Relaxed point defects in BaSi2O5 (P21/c)

Each is one defect in a periodic cell, named by the atoms that it adds and removes. Nearby atoms may have rearranged, and its site needn't be the most stable one. Unless it was free, the lattice is the bulk crystal's, which may come from another functional.

One interstitial H atom (Ba8HO40Si16, net moment 1 μB), relaxed in r2SCAN with the lattice free:
65
Lattice="-5.6805 -8.0902 0.0472 -5.6844 8.0929 0.0419 -16.8822 0.0074 -10.0762" pbc="T T T"
O -21.176 -4.974 -9.625
O -20.416 -1.741 -9.589
O -21.178 3.141 -9.63
O -26.032 -1.766 -9.528
Si -19.988 -5.932 -9.246
Si -20.009 2.162 -9.248
O -20.501 -7.375 -8.599
O -20.545 0.729 -8.598
Si -19.843 -0.742 -8.392
Si -19.793 7.343 -8.389
Ba -22.549 -3.101 -8.257
Ba -16.865 -3.081 -8.31
O -23.906 -0.746 -8.277
O -18.275 -0.749 -8.32
O -18.989 -5.33 -8.039
O -18.999 2.756 -8.045
O -20.546 -1.291 -6.975
O -14.831 -1.292 -7.02
Ba -16.969 0.954 -6.77
Ba -16.971 -7.132 -6.741
O -15.588 -4.787 -6.725
O -15.588 3.295 -6.727
Si -14.02 3.307 -6.671
Si -19.704 3.303 -6.626
O -13.304 -3.325 -6.458
O -18.997 -3.312 -6.423
Si -19.53 -1.877 -5.773
Si -13.835 -1.889 -5.808
O -13.438 -5.797 -5.481
O -13.442 2.307 -5.476
O -18.355 -0.904 -5.393
O -12.663 -0.915 -5.419
O -15.576 0.9 -4.579
O -9.88 0.882 -4.613
O -14.802 -2.32 -4.527
O -14.801 5.781 -4.528
Si -14.405 1.876 -4.193
Si -8.707 1.86 -4.236
O -9.245 3.295 -3.592
O -14.936 3.312 -3.546
Si -8.533 -3.317 -3.383
Si -14.226 -3.324 -3.335
O -12.658 -3.31 -3.273
O -12.649 4.774 -3.293
Ba -11.268 7.122 -3.257
Ba -11.269 -0.972 -3.23
O -13.406 1.284 -2.981
O -7.691 1.278 -3.031
O -9.229 -2.771 -1.96
O -9.266 5.298 -1.965
O -9.967 0.751 -1.689
O -4.331 0.753 -1.72
Ba -11.372 3.071 -1.708
Ba -5.691 3.09 -1.746
Si -8.443 -7.358 -1.614
Si -8.4 0.734 -1.614
O -7.7 -0.737 -1.403
O -7.765 7.343 -1.435
Si -8.215 -2.18 -0.76
Si -8.268 5.909 -0.762
O -2.173 1.717 -0.46
O -7.029 -3.146 -0.394
O -7.829 1.734 -0.417
O -7.083 4.95 -0.375
H -11.285 -0.497 -0.084
